Relaxed surfaces of Hf3C2N (I4/mmm)

Miller indices refer to the conventional cell with roughly a = 3.3 Å, c = 13.8 Å. A slab's termination, or an adsorbate's site, needn't be the most stable one. Unless it was free, the lattice is the bulk crystal's, which may come from another functional.

A (001) slab (4 C, 6 Hf and 2 N atoms), relaxed in r2SCAN with the first 4 atoms held:
12
Lattice="3.2544 0 0 0 3.2544 0 0 0 26.5367" pbc="T T F"
Hf 0 0 12.097
C 1.627 1.627 12.129
N 0 0 14.408
Hf 1.627 1.627 14.408
N 1.627 1.627 7.491
Hf 0 0 7.624
C 0 0 9.744
Hf 1.627 1.627 9.853
Hf 0 0 16.702
C 1.627 1.627 16.695
Hf 1.627 1.627 18.944
C 0 0 19.004

A (110) slab (10 C, 15 Hf and 5 N atoms), relaxed in r2SCAN:
30
Lattice="4.6025 0 0 -2.3012 6.9079 0 0 0 24.2049" pbc="T T F"
C 0 2.276 7.467
C 2.301 4.632 7.467
Hf 0 0 7.637
N 2.301 0 7.596
Hf 2.301 2.298 7.586
Hf 0 4.61 7.586
N 0 0 9.767
Hf 0 2.323 9.838
C 2.301 2.281 9.765
C 0 4.627 9.765
Hf 2.301 4.585 9.838
Hf 2.301 0 9.866
Hf 0 0 12.102
N 2.301 0 12.102
C 0 2.28 12.102
Hf 2.301 2.32 12.102
Hf 0 4.588 12.102
C 2.301 4.627 12.102
Hf 2.301 0 14.339
N 0 0 14.438
Hf 0 2.323 14.367
C 2.301 2.281 14.44
C 0 4.627 14.44
Hf 2.301 4.585 14.367
Hf 0 0 16.568
N 2.301 0 16.609
Hf 2.301 2.298 16.619
Hf 0 4.61 16.619
C 0 2.276 16.738
C 2.301 4.632 16.738
